Relaxed point defects in IrGe (Pnma)

Each is one defect in a periodic cell, named by the atoms that it adds and removes. Nearby atoms may have rearranged, and its site needn't be the most stable one. Unless it was free, the lattice is the bulk crystal's, which may come from another functional.

One interstitial H atom (Ge16HIr16), relaxed in r2SCAN with the lattice free:
33
Lattice="11.1549 0.0182 0.0015 16.7315 0.0252 -6.2851 -5.5653 7.1545 0.002" pbc="T T T"
H 21.865 5.945 -5.913
Ge 18.479 2.73 -5.762
Ge 24.075 2.739 -5.767
Ge 13.034 6.318 -5.751
Ge 18.504 6.318 -5.751
Ir 16.777 0.98 -4.925
Ir 22.359 0.957 -4.94
Ir 11.183 4.52 -4.95
Ir 16.766 4.539 -4.928
Ir 13.994 0.927 -4.426
Ir 19.567 0.976 -4.398
Ir 8.401 4.497 -4.429
Ir 13.983 4.488 -4.406
Ge 10.133 2.728 -3.592
Ge 15.713 2.739 -3.588
Ge 10.148 6.318 -3.573
Ge 15.704 6.324 -3.59
Ge 6.684 0.934 -2.608
Ge 12.253 0.921 -2.632
Ge 6.701 4.513 -2.618
Ge 12.275 4.503 -2.612
Ir 13.967 2.648 -1.824
Ir 8.398 2.728 -1.806
Ir 2.852 6.299 -1.794
Ir 8.426 6.306 -1.802
Ir 5.611 2.741 -1.269
Ir 11.19 2.715 -1.27
Ir 0.067 6.281 -1.267
Ir 5.651 6.299 -1.231
Ge 9.463 0.953 -0.454
Ge 3.812 4.431 -0.49
Ge -1.663 4.486 -0.461
Ge 3.923 0.913 -0.447
